Relaxed structures from a DFT study of Ti on S's site in free-standing monolayer 2H-MoS2

They can include metastable forms and reference structures, such as a clean host or a free molecule. Learned potentials proposed many of the starting structures, and made any amorphous part.

A slab (Mo36S71Ti, charge -2), relaxed in HSE06:
108
Lattice="18.902 0 0 -9.451 16.3696 0 0 0 19" pbc="T T F"
S 0.002 1.818 7.794
S 3.175 1.82 7.947
S 15.669 1.78 7.873
S -1.557 4.643 7.876
S 1.588 4.565 7.947
S -7.781 15.428 7.876
S 7.799 15.407 7.871
S 6.304 1.83 8.032
S 12.576 1.818 8.014
S 14.164 4.541 8.003
S 4.734 4.551 8.029
S 11.021 4.551 8.047
S -3.156 7.295 8.007
S 0.013 7.319 7.992
S 3.162 7.271 8.032
S 12.599 7.279 8.038
S -4.724 10.004 8.034
S -1.57 10.016 8.028
S 1.582 10.015 8.039
S 7.877 9.996 8.047
S 11.028 10 8.038
S -6.285 12.716 8.007
S -3.137 12.729 8.028
S -0.001 12.731 8.042
S 3.143 12.723 8.04
S 6.286 12.708 8.012
S 9.439 12.725 8.004
S -4.679 15.448 7.992
S 4.685 15.436 8.001
S -1.56 15.459 8.039
S 1.565 15.458 8.04
S 9.444 1.824 8.052
S 7.879 4.55 8.055
S 6.306 7.276 8.054
S 9.45 7.274 8.054
S 4.727 9.994 8.052
Mo 17.301 2.732 9.299
Mo 9.441 16.343 9.298
Mo 1.517 2.692 9.427
Mo 3.168 0.016 9.484
Mo 15.773 0.012 9.472
Mo 14.184 2.699 9.517
Mo -3.126 5.447 9.512
Mo 0.02 5.462 9.484
Mo -7.869 13.668 9.512
Mo 7.849 13.663 9.515
Mo 6.302 0.003 9.567
Mo 9.454 0.001 9.591
Mo 12.599 0.012 9.563
Mo 4.698 2.724 9.553
Mo 7.866 2.732 9.594
Mo 11.034 2.728 9.588
Mo 3.133 5.433 9.552
Mo 6.297 5.454 9.593
Mo 9.454 5.46 9.6
Mo 12.616 5.456 9.571
Mo -4.719 8.182 9.574
Mo -1.573 8.186 9.554
Mo 1.579 8.183 9.566
Mo 4.724 8.173 9.594
Mo 7.881 8.185 9.599
Mo 11.028 8.186 9.592
Mo -6.299 10.92 9.574
Mo -3.146 10.915 9.578
Mo -0.001 10.912 9.583
Mo 3.153 10.914 9.59
Mo 6.304 10.92 9.587
Mo 9.458 10.926 9.57
Mo -4.722 13.641 9.554
Mo -1.575 13.639 9.584
Mo 1.57 13.638 9.587
Mo 4.735 13.63 9.562
S 3.038 1.806 11.043
S 15.919 1.806 11.047
S -1.501 4.441 10.98
S 1.507 4.454 11.042
S -7.929 15.579 10.981
S 7.949 15.614 11.048
S 6.265 1.818 11.117
S 9.45 1.821 11.134
S 12.637 1.822 11.109
S 4.692 4.527 11.11
S 7.872 4.546 11.142
S 14.221 4.518 11.068
S 11.048 4.551 11.13
S -3.129 7.241 11.09
S -0.004 7.245 11.076
S 3.132 7.243 11.117
S 6.298 7.272 11.142
S 9.457 7.279 11.144
S 12.619 7.268 11.124
S -4.725 10.003 11.12
S -1.575 9.991 11.118
S 1.575 9.995 11.126
S 4.727 10.001 11.133
S 7.89 10.02 11.129
S 11.028 10.023 11.124
S -3.16 12.737 11.118
S -0.004 12.728 11.13
S 3.164 12.739 11.124
S -6.319 12.767 11.09
S 6.32 12.759 11.11
S 9.446 12.787 11.065
S -4.752 15.471 11.077
S -1.582 15.463 11.126
S 1.59 15.467 11.125
S 4.762 15.48 11.064
Ti -0.41 1.579 11.206

A slab (Mo36S71Ti, charge +1, net moment 1 μB), relaxed in HSE06:
108
Lattice="18.902 0 0 -9.451 16.3696 0 0 0 19" pbc="T T F"
S -0.002 1.818 7.724
S 3.144 1.839 7.831
S 15.702 1.801 7.799
S 1.59 4.532 7.831
S -1.576 4.613 7.773
S -7.819 15.426 7.773
S 7.835 15.425 7.798
S 6.297 1.831 7.892
S 9.449 1.828 7.905
S 12.597 1.834 7.893
S 4.728 4.548 7.893
S 7.873 4.55 7.908
S 11.019 4.55 7.903
S 14.163 4.551 7.875
S -3.158 7.287 7.873
S 0.011 7.3 7.86
S 3.159 7.266 7.892
S 6.301 7.271 7.908
S 9.447 7.273 7.908
S 12.595 7.277 7.895
S -4.725 10.004 7.889
S -1.57 10.013 7.882
S 1.587 10.01 7.891
S 4.732 9.997 7.905
S 7.875 9.995 7.903
S 11.025 9.997 7.895
S -6.294 12.719 7.873
S -3.139 12.732 7.882
S 0.01 12.738 7.892
S 3.158 12.731 7.896
S 6.312 12.72 7.892
S 9.448 12.718 7.874
S -4.698 15.457 7.861
S -1.563 15.467 7.891
S 1.579 15.468 7.896
S 4.715 15.454 7.877
Mo -1.572 2.751 9.243
Mo -9.43 16.359 9.242
Mo 1.504 2.687 9.34
Mo 3.139 0.007 9.367
Mo 6.3 0.005 9.429
Mo 9.455 0.006 9.447
Mo 12.613 0.01 9.437
Mo 15.768 0.009 9.378
Mo 4.698 2.728 9.428
Mo 14.197 2.741 9.418
Mo -3.141 5.449 9.4
Mo 0.001 5.443 9.367
Mo 3.137 5.433 9.428
Mo 12.604 5.459 9.442
Mo -4.723 8.184 9.437
Mo -1.572 8.184 9.418
Mo 1.58 8.181 9.429
Mo 11.026 8.184 9.45
Mo -6.3 10.915 9.436
Mo -3.147 10.915 9.433
Mo 0.006 10.915 9.436
Mo 3.158 10.914 9.447
Mo 9.454 10.914 9.442
Mo -4.725 13.644 9.418
Mo -1.571 13.646 9.436
Mo 1.585 13.647 9.443
Mo 4.74 13.646 9.437
Mo -7.878 13.653 9.4
Mo 7.897 13.652 9.418
Mo 7.867 2.731 9.453
Mo 11.029 2.734 9.452
Mo 6.294 5.452 9.455
Mo 9.449 5.457 9.458
Mo 4.723 8.176 9.452
Mo 7.875 8.182 9.457
Mo 6.307 10.912 9.452
S 3.05 1.8 10.927
S -1.519 4.475 10.901
S 1.509 4.469 10.927
S 0 7.247 10.948
S -7.911 15.545 10.901
S -4.75 15.474 10.948
S 6.272 1.817 10.985
S 9.449 1.821 10.998
S 12.627 1.83 10.981
S 15.852 1.821 10.953
S 4.702 4.533 10.988
S 7.869 4.544 11.005
S 11.033 4.551 11.001
S 14.199 4.554 10.968
S -3.135 7.257 10.966
S 3.134 7.251 10.985
S 6.295 7.27 11.005
S 9.453 7.276 11.005
S 12.609 7.277 10.992
S -4.72 10.006 10.983
S -1.571 9.997 10.977
S 1.576 9.997 10.985
S 4.727 10 10.998
S 7.882 10.007 11
S 11.032 10.01 10.992
S -3.154 12.738 10.977
S 0.004 12.734 10.985
S 3.163 12.739 10.99
S 6.323 12.748 10.981
S 9.468 12.748 10.968
S -6.309 12.754 10.966
S -1.58 15.464 10.985
S 1.588 15.468 10.99
S 4.758 15.479 10.962
S 7.928 15.545 10.953
Ti -0.584 1.479 11.276

A slab (Mo36S71Ti, net moment 2 μB), relaxed in HSE06:
108
Lattice="18.902 0 0 -9.451 16.3696 0 0 0 19" pbc="T T F"
S 0.003 1.819 7.684
S 15.699 1.803 7.749
S -1.576 4.619 7.743
S -7.815 15.424 7.747
S 3.16 1.826 7.788
S 1.586 4.551 7.788
S 14.165 4.553 7.844
S -3.158 7.29 7.847
S 0.008 7.304 7.831
S -6.292 12.717 7.848
S 9.45 12.719 7.847
S 4.699 15.444 7.823
S 7.838 15.423 7.753
S -4.696 15.452 7.831
S 6.302 1.827 7.861
S 9.449 1.826 7.875
S 12.595 1.832 7.856
S 4.728 4.549 7.86
S 7.874 4.55 7.881
S 11.02 4.551 7.876
S 3.158 7.272 7.861
S 6.302 7.273 7.881
S 9.448 7.274 7.884
S 12.596 7.278 7.873
S -4.726 10.003 7.867
S -1.572 10.013 7.857
S 1.584 10.01 7.862
S 4.731 9.999 7.876
S 7.876 9.997 7.878
S 11.025 9.999 7.873
S -3.14 12.729 7.857
S 0.006 12.734 7.863
S 3.151 12.726 7.862
S 6.311 12.721 7.859
S -1.565 15.463 7.862
S 1.57 15.463 7.861
Mo -1.571 2.743 9.197
Mo -9.435 16.368 9.203
Mo 3.146 0.002 9.335
Mo 15.756 0.003 9.317
Mo 1.522 2.697 9.288
Mo -0.001 5.449 9.334
Mo 6.301 0.002 9.399
Mo 9.454 0.003 9.415
Mo 12.608 0.005 9.394
Mo 4.701 2.725 9.391
Mo 7.869 2.729 9.422
Mo 11.03 2.731 9.42
Mo 14.198 2.734 9.379
Mo -3.141 5.45 9.368
Mo 3.136 5.437 9.391
Mo 6.293 5.452 9.424
Mo 9.449 5.456 9.431
Mo 12.605 5.456 9.415
Mo -4.722 8.184 9.413
Mo -1.573 8.185 9.392
Mo 1.577 8.183 9.4
Mo 4.722 8.178 9.423
Mo 7.874 8.184 9.432
Mo 11.027 8.185 9.426
Mo -6.299 10.916 9.413
Mo -3.147 10.914 9.409
Mo 0.004 10.914 9.409
Mo 3.154 10.914 9.417
Mo 6.305 10.916 9.422
Mo 9.453 10.917 9.417
Mo -4.723 13.642 9.392
Mo -1.571 13.644 9.409
Mo 1.581 13.644 9.41
Mo 4.733 13.645 9.396
Mo -7.876 13.652 9.37
Mo 7.893 13.658 9.383
S 3.047 1.802 10.89
S 12.634 1.822 10.943
S 15.879 1.81 10.878
S -1.519 4.461 10.862
S 1.51 4.465 10.889
S 14.205 4.542 10.935
S -0.001 7.246 10.919
S -3.133 7.253 10.939
S -6.31 12.756 10.94
S 6.32 12.759 10.946
S 9.462 12.759 10.938
S -7.916 15.547 10.864
S -4.749 15.474 10.919
S 4.76 15.481 10.913
S 7.931 15.578 10.881
S 6.27 1.816 10.952
S 9.451 1.818 10.966
S 4.697 4.53 10.952
S 7.867 4.542 10.975
S 11.035 4.545 10.971
S 3.133 7.25 10.952
S 6.292 7.27 10.975
S 9.452 7.276 10.978
S 12.611 7.273 10.966
S -4.72 10.006 10.96
S -1.571 9.996 10.952
S 1.575 9.998 10.957
S 4.725 10.004 10.968
S 7.879 10.012 10.973
S 11.03 10.012 10.967
S -3.154 12.738 10.952
S 0.004 12.734 10.957
S 3.162 12.741 10.956
S -1.58 15.463 10.956
S 1.589 15.466 10.955
Ti -0.441 1.583 11.316

A slab (Mo36S71Ti), relaxed in HSE06:
108
Lattice="18.902 0 0 -9.451 16.3696 0 0 0 19" pbc="T T F"
S 0.001 1.818 7.776
S 3.23 1.783 7.864
S 15.734 1.816 7.928
S -1.581 4.564 7.928
S 1.571 4.625 7.869
S -7.805 15.409 7.865
S 7.806 15.425 7.869
S 6.32 1.825 8.001
S 9.459 1.822 8.027
S 12.602 1.826 8.01
S 4.74 4.548 7.982
S 7.887 4.547 8.023
S 11.031 4.547 8.031
S 14.175 4.548 8.006
S -3.156 7.271 8.01
S -0.007 7.31 7.974
S 3.16 7.287 7.99
S 6.309 7.275 8.017
S 9.458 7.271 8.031
S 12.604 7.271 8.031
S -4.725 9.995 8.027
S -1.579 10.01 8.014
S 1.576 10.013 8.007
S 4.729 10.002 8.013
S 7.88 9.997 8.017
S 11.032 9.994 8.023
S -6.297 12.712 8.001
S -3.142 12.721 8.014
S -0.001 12.732 8.017
S 3.143 12.727 8.007
S 6.296 12.718 7.99
S 9.458 12.719 7.982
S -4.684 15.436 7.973
S 4.693 15.449 7.974
S -1.562 15.458 8.013
S 1.568 15.461 8.014
Mo 1.588 2.712 9.302
Mo -9.431 16.367 9.303
Mo -1.509 2.69 9.415
Mo 3.149 0 9.451
Mo 6.302 0.002 9.544
Mo 12.605 0 9.549
Mo 15.753 0.009 9.47
Mo 4.704 2.723 9.512
Mo 14.207 2.725 9.535
Mo -3.132 5.432 9.535
Mo 3.139 5.44 9.501
Mo -0.007 5.451 9.47
Mo -1.574 8.182 9.549
Mo 1.576 8.182 9.537
Mo -4.727 13.64 9.544
Mo 4.728 13.642 9.538
Mo -7.882 13.662 9.513
Mo 7.885 13.66 9.502
Mo 9.453 0 9.569
Mo 7.875 2.728 9.569
Mo 11.038 2.727 9.574
Mo 6.298 5.451 9.557
Mo 9.455 5.454 9.579
Mo 12.612 5.45 9.574
Mo -4.719 8.176 9.574
Mo 4.725 8.179 9.557
Mo 7.878 8.183 9.571
Mo 11.03 8.183 9.579
Mo -6.301 10.913 9.569
Mo -3.15 10.911 9.569
Mo 0.001 10.912 9.562
Mo 3.152 10.912 9.558
Mo 6.305 10.917 9.557
Mo 9.454 10.919 9.557
Mo -1.575 13.641 9.564
Mo 1.577 13.641 9.562
S 3.017 1.804 11.015
S 15.868 1.801 11.032
S 1.511 4.434 10.979
S -1.502 4.455 11.032
S -7.929 15.583 11.015
S 7.942 15.571 10.979
S 6.266 1.822 11.089
S 9.454 1.818 11.118
S 12.64 1.815 11.1
S 4.692 4.533 11.07
S 7.866 4.544 11.117
S 11.037 4.542 11.125
S 14.211 4.527 11.097
S -3.128 7.244 11.1
S 0.005 7.24 11.063
S 3.135 7.24 11.079
S 6.293 7.268 11.11
S 9.451 7.275 11.125
S 12.612 7.268 11.125
S -4.723 10.001 11.118
S -1.571 9.993 11.109
S 1.578 9.991 11.101
S 4.728 10.002 11.105
S 7.878 10.014 11.11
S 11.024 10.014 11.118
S -3.159 12.738 11.108
S 0.002 12.731 11.11
S 3.163 12.736 11.101
S -6.321 12.761 11.089
S 6.324 12.763 11.079
S 9.447 12.768 11.07
S -4.76 15.48 11.057
S -1.585 15.464 11.108
S 1.587 15.462 11.109
S 4.759 15.474 11.063
Ti 0.317 1.638 11.224

A slab (Mo36S71Ti, charge -1, net moment 1 μB), relaxed in HSE06:
108
Lattice="18.902 0 0 -9.451 16.3696 0 0 0 19" pbc="T T F"
S 0.002 1.819 7.734
S 3.184 1.807 7.845
S 15.678 1.785 7.796
S -1.57 4.623 7.806
S 1.584 4.583 7.843
S -7.81 15.427 7.81
S 7.813 15.411 7.799
S 6.308 1.822 7.931
S 9.447 1.82 7.949
S 12.585 1.823 7.924
S 4.732 4.55 7.925
S 11.02 4.547 7.948
S 14.166 4.548 7.91
S -3.158 7.289 7.917
S 0.006 7.311 7.898
S 3.157 7.281 7.929
S 12.597 7.275 7.945
S -4.727 10.003 7.941
S -1.576 10.014 7.932
S 1.577 10.012 7.936
S 4.725 9.999 7.948
S 7.873 9.997 7.948
S 11.025 9.999 7.945
S -6.292 12.718 7.918
S -3.142 12.726 7.933
S -0.002 12.731 7.939
S 3.138 12.72 7.933
S 6.296 12.714 7.923
S 9.448 12.721 7.911
S -4.693 15.448 7.901
S 4.677 15.432 7.884
S -1.568 15.458 7.937
S 1.559 15.456 7.933
S 7.876 4.547 7.953
S 6.301 7.274 7.953
S 9.448 7.273 7.957
Mo 17.309 2.716 9.244
Mo 9.43 16.362 9.249
Mo 1.547 2.715 9.323
Mo 3.155 0.006 9.4
Mo 14.195 2.72 9.439
Mo -3.138 5.446 9.43
Mo 0.009 5.459 9.397
Mo -7.879 13.656 9.432
Mo 7.878 13.659 9.439
Mo 6.287 16.359 9.373
Mo 4.706 2.723 9.453
Mo 7.869 2.726 9.495
Mo 11.029 2.726 9.491
Mo 3.137 5.443 9.451
Mo 6.294 5.452 9.493
Mo 9.451 5.454 9.503
Mo 12.608 5.451 9.483
Mo -4.722 8.182 9.485
Mo -1.574 8.186 9.464
Mo 1.574 8.187 9.47
Mo 4.72 8.18 9.494
Mo 7.874 8.184 9.502
Mo 11.027 8.184 9.498
Mo -6.301 10.917 9.485
Mo -3.15 10.913 9.486
Mo -0.001 10.913 9.486
Mo 3.148 10.912 9.49
Mo 6.3 10.915 9.491
Mo 9.449 10.92 9.484
Mo -4.724 13.642 9.466
Mo -1.575 13.641 9.486
Mo 1.573 13.64 9.485
Mo 4.721 13.638 9.463
Mo -3.15 16.368 9.472
Mo -0.002 16.368 9.491
Mo 3.146 16.366 9.463
S 15.883 1.795 10.928
S -1.515 4.442 10.909
S -7.937 15.562 10.911
S 7.921 15.582 10.929
S 3.039 1.812 10.951
S 6.267 1.815 11.022
S 9.451 1.816 11.04
S 12.636 1.815 11.011
S 1.515 4.458 10.95
S 4.693 4.529 11.012
S 7.866 4.542 11.045
S 11.038 4.542 11.041
S 14.213 4.529 10.996
S -3.132 7.244 11.007
S -0.001 7.244 10.989
S 3.13 7.248 11.02
S 6.291 7.269 11.044
S 9.452 7.275 11.049
S 12.612 7.268 11.036
S -4.725 10.004 11.033
S -1.575 9.993 11.027
S 1.572 9.995 11.031
S 4.723 10.004 11.039
S 7.877 10.016 11.04
S 11.025 10.015 11.036
S -3.159 12.736 11.028
S -0.001 12.731 11.034
S 3.156 12.738 11.029
S -6.318 12.762 11.009
S 6.315 12.762 11.012
S 9.454 12.77 10.997
S -4.754 15.474 10.991
S -1.584 15.461 11.033
S 1.584 15.462 11.029
S 4.752 15.474 10.978
Ti -0.248 1.691 11.266

A slab (Mo36S71Ti, charge +2), relaxed in rev-vdW-DF2:
108
Lattice="19.0201 0 0 -9.5101 16.4719 0 0 0 19" pbc="T T F"
S 0.008 1.825 7.718
S 3.218 1.804 7.812
S 15.849 1.852 7.821
S -1.604 4.564 7.825
S 1.595 4.64 7.781
S -7.889 15.531 7.822
S 7.88 15.516 7.784
S 6.346 1.847 7.898
S 9.514 1.839 7.911
S 12.681 1.84 7.894
S 4.774 4.579 7.882
S 7.936 4.58 7.911
S 11.098 4.58 7.912
S 14.261 4.579 7.897
S -3.179 7.315 7.898
S -0.008 7.34 7.875
S 3.183 7.329 7.889
S 6.35 7.324 7.907
S 9.517 7.319 7.917
S 12.679 7.318 7.915
S -4.762 10.059 7.917
S -1.598 10.069 7.902
S 1.583 10.072 7.893
S 4.76 10.063 7.903
S 7.93 10.058 7.908
S 11.097 10.057 7.916
S -6.356 12.8 7.906
S -3.181 12.81 7.909
S -0.009 12.814 7.902
S 3.163 12.808 7.891
S 6.339 12.795 7.888
S 9.52 12.796 7.889
S -4.745 15.548 7.885
S -1.59 15.563 7.906
S 1.576 15.563 7.897
S 4.734 15.552 7.871
Mo 18.992 0.007 9.286
Mo -1.517 2.701 9.339
Mo 1.577 2.764 9.274
Mo 3.164 0.004 9.415
Mo 15.882 0.009 9.39
Mo 4.739 2.759 9.446
Mo 0.008 5.457 9.393
Mo 3.163 5.471 9.434
Mo 4.757 13.726 9.45
Mo 7.936 13.742 9.435
Mo 6.324 0.012 9.467
Mo 9.507 0.006 9.474
Mo 12.683 0.007 9.456
Mo 11.106 2.748 9.479
Mo 14.294 2.741 9.45
Mo 7.925 2.751 9.48
Mo -3.152 5.466 9.453
Mo 6.342 5.492 9.474
Mo 9.516 5.491 9.486
Mo 12.686 5.487 9.48
Mo -1.59 8.228 9.461
Mo 1.585 8.232 9.452
Mo 4.757 8.231 9.472
Mo 7.929 8.234 9.483
Mo 11.098 8.232 9.489
Mo 14.268 8.225 9.484
Mo -3.178 10.98 9.479
Mo -0.005 10.979 9.467
Mo 3.169 10.981 9.466
Mo 6.345 10.981 9.472
Mo 9.51 10.98 9.479
Mo 12.674 10.98 9.487
Mo -4.775 13.734 9.471
Mo -1.594 13.731 9.473
Mo 1.584 13.731 9.465
Mo 11.074 13.739 9.456
S 3.082 1.824 11.021
S 6.318 1.845 11.031
S 9.515 1.833 11.046
S 12.71 1.828 11.031
S 15.959 1.816 10.962
S -1.519 4.481 10.963
S 1.529 4.489 10.963
S 4.74 4.579 11.021
S 14.29 4.559 11.029
S -3.154 7.294 11.035
S 0.001 7.278 10.996
S 3.157 7.295 11.02
S 6.337 7.32 11.047
S -1.585 10.056 11.038
S 1.582 10.057 11.031
S 4.752 10.067 11.038
S 7.922 10.068 11.049
S -6.364 12.826 11.038
S -3.184 12.819 11.042
S -0.001 12.812 11.036
S 3.175 12.818 11.03
S 6.352 12.835 11.02
S 9.497 12.825 11.027
S -4.782 15.574 11.023
S -1.598 15.566 11.039
S 1.593 15.561 11.033
S 4.791 15.576 10.993
S 7.962 15.642 10.964
S -7.971 15.653 11.03
S 7.924 4.578 11.051
S 11.105 4.572 11.053
S 9.512 7.319 11.058
S 12.687 7.312 11.056
S -4.755 10.06 11.052
S 11.091 10.066 11.056
Ti 0.667 1.477 11.282

A slab (Mo36S71Ti, charge +1, net moment 1 μB), relaxed in rev-vdW-DF2:
108
Lattice="19.0201 0 0 -9.5101 16.4719 0 0 0 19" pbc="T T F"
S 0.003 1.828 7.734
S 3.229 1.804 7.82
S 1.586 4.649 7.8
S -7.874 15.519 7.821
S 7.862 15.52 7.8
S 6.349 1.844 7.928
S 9.515 1.838 7.945
S 12.684 1.84 7.93
S 15.853 1.847 7.862
S -1.598 4.565 7.863
S 4.771 4.578 7.908
S 7.936 4.578 7.942
S 11.1 4.577 7.948
S 14.264 4.576 7.93
S -3.177 7.313 7.93
S -0.01 7.347 7.899
S 3.18 7.333 7.913
S 6.348 7.322 7.936
S 9.517 7.317 7.948
S 12.682 7.316 7.948
S -4.759 10.058 7.945
S -1.595 10.072 7.932
S 1.582 10.075 7.924
S 4.757 10.065 7.931
S 7.928 10.059 7.936
S 11.098 10.056 7.942
S -6.348 12.797 7.929
S -3.174 12.808 7.936
S -0.008 12.816 7.934
S 3.161 12.809 7.924
S 6.335 12.797 7.912
S 9.516 12.797 7.908
S -4.735 15.545 7.909
S -1.584 15.562 7.936
S 1.575 15.563 7.932
S 4.728 15.552 7.899
Mo 1.588 2.758 9.277
Mo 9.499 16.464 9.278
Mo 3.16 0.006 9.423
Mo 15.865 0.009 9.42
Mo -1.507 2.7 9.385
Mo 0 5.473 9.42
Mo 6.33 0.009 9.494
Mo 9.508 0.005 9.508
Mo 12.683 0.005 9.489
Mo 7.924 2.75 9.511
Mo 11.106 2.747 9.513
Mo 14.296 2.742 9.483
Mo 4.733 2.753 9.468
Mo -3.151 5.466 9.483
Mo 3.16 5.476 9.452
Mo 6.339 5.49 9.5
Mo 9.515 5.49 9.518
Mo 12.69 5.485 9.514
Mo -4.751 8.226 9.513
Mo -1.588 8.231 9.49
Mo 1.584 8.233 9.478
Mo 4.755 8.233 9.498
Mo 7.928 8.234 9.51
Mo 11.098 8.233 9.518
Mo -3.176 10.981 9.508
Mo -0.004 10.981 9.498
Mo 3.169 10.982 9.495
Mo 6.343 10.983 9.498
Mo 9.51 10.983 9.501
Mo 12.676 10.98 9.511
Mo -4.768 13.731 9.494
Mo -1.593 13.731 9.504
Mo 1.583 13.73 9.498
Mo 4.757 13.729 9.478
Mo 7.933 13.742 9.452
Mo 11.077 13.742 9.469
S 3.062 1.825 11.025
S 15.961 1.813 11
S -1.515 4.488 11
S 1.527 4.483 10.967
S 4.73 4.575 11.042
S 0.002 7.285 11.026
S 3.156 7.294 11.044
S 6.356 12.838 11.043
S 9.498 12.833 11.043
S -4.789 15.577 11.037
S 4.787 15.572 11.025
S -7.975 15.655 11.025
S 7.975 15.653 10.967
S 6.311 1.842 11.057
S 9.514 1.832 11.079
S 12.714 1.828 11.064
S 7.919 4.577 11.08
S 11.105 4.572 11.085
S 14.295 4.558 11.063
S -3.151 7.293 11.064
S 6.334 7.319 11.072
S 9.51 7.321 11.085
S 12.688 7.314 11.085
S -4.755 10.062 11.079
S -1.584 10.057 11.067
S 1.584 10.057 11.059
S 4.753 10.067 11.065
S 7.924 10.072 11.072
S 11.09 10.07 11.08
S -6.365 12.832 11.057
S -3.183 12.819 11.07
S -0.002 12.813 11.067
S 3.178 12.818 11.059
S -1.598 15.565 11.07
S 1.593 15.561 11.067
Ti 0.585 1.496 11.266

A slab (Mo36S71Ti), relaxed in rev-vdW-DF2:
108
Lattice="19.0201 0 0 -9.5101 16.4719 0 0 0 19" pbc="T T F"
S 0.001 1.831 7.761
S 15.773 1.794 7.846
S -1.575 4.658 7.85
S -7.85 15.524 7.848
S 7.854 15.507 7.844
S 3.181 1.833 7.918
S 1.593 4.585 7.919
S 6.339 1.839 7.993
S 9.504 1.836 8.008
S 12.664 1.838 7.983
S 4.757 4.577 7.99
S 7.921 4.576 8.012
S 11.086 4.576 8.003
S 14.254 4.576 7.962
S -3.176 7.335 7.969
S 3.177 7.315 7.994
S 6.338 7.316 8.012
S 9.504 7.317 8.01
S 12.675 7.321 7.996
S 0.011 7.356 7.956
S -4.755 10.066 7.992
S -1.582 10.077 7.986
S 1.593 10.073 7.995
S 4.756 10.058 8.008
S 7.92 10.057 8.002
S 11.093 10.061 7.995
S -6.331 12.799 7.967
S -3.159 12.808 7.985
S 0.004 12.814 7.997
S 3.166 12.803 7.994
S 6.338 12.793 7.981
S 9.504 12.801 7.959
S -4.719 15.548 7.954
S 4.718 15.535 7.956
S -1.574 15.56 7.994
S 1.576 15.558 7.995
Mo 17.422 2.732 9.302
Mo 9.491 16.467 9.3
Mo 1.51 2.702 9.433
Mo 3.172 0.01 9.472
Mo 12.683 0.004 9.547
Mo 15.855 0.002 9.453
Mo 4.725 2.741 9.54
Mo 14.292 2.74 9.514
Mo -3.154 5.475 9.501
Mo 0.01 5.488 9.474
Mo 3.152 5.467 9.541
Mo -1.582 8.236 9.538
Mo -7.931 13.748 9.498
Mo -4.755 13.729 9.536
Mo 4.76 13.726 9.546
Mo 7.934 13.751 9.512
Mo 6.339 0.002 9.55
Mo 9.511 0.002 9.57
Mo 7.915 2.745 9.576
Mo 11.098 2.747 9.57
Mo 6.331 5.485 9.576
Mo 9.508 5.489 9.579
Mo 12.686 5.486 9.557
Mo -4.751 8.232 9.556
Mo 1.586 8.235 9.551
Mo 4.75 8.227 9.576
Mo 7.923 8.235 9.579
Mo 11.095 8.236 9.569
Mo -6.342 10.987 9.555
Mo -3.168 10.982 9.557
Mo 0.003 10.982 9.562
Mo 3.172 10.981 9.57
Mo 6.343 10.983 9.569
Mo 9.509 10.989 9.555
Mo -1.583 13.729 9.561
Mo 1.589 13.729 9.565
S 15.986 1.816 11.048
S -1.519 4.464 10.999
S -7.99 15.669 10.996
S 7.981 15.68 11.046
S 3.053 1.811 11.06
S 6.303 1.827 11.124
S 9.51 1.831 11.14
S 12.719 1.836 11.111
S 1.511 4.484 11.061
S 4.722 4.556 11.122
S 7.916 4.572 11.146
S 11.108 4.575 11.138
S 14.302 4.563 11.09
S -3.152 7.287 11.099
S -0.003 7.288 11.086
S 3.149 7.291 11.124
S 6.333 7.315 11.146
S 9.513 7.323 11.144
S 12.69 7.316 11.128
S -4.755 10.067 11.123
S -1.585 10.056 11.121
S 1.583 10.058 11.13
S 4.756 10.065 11.139
S 7.931 10.078 11.136
S 11.095 10.078 11.127
S -6.362 12.845 11.097
S -3.18 12.817 11.12
S 0.001 12.812 11.13
S 3.182 12.819 11.129
S 6.365 12.842 11.109
S 9.518 12.849 11.088
S -4.786 15.57 11.084
S -1.593 15.559 11.13
S 1.598 15.563 11.13
S 4.793 15.578 11.079
Ti -0.389 1.604 11.239
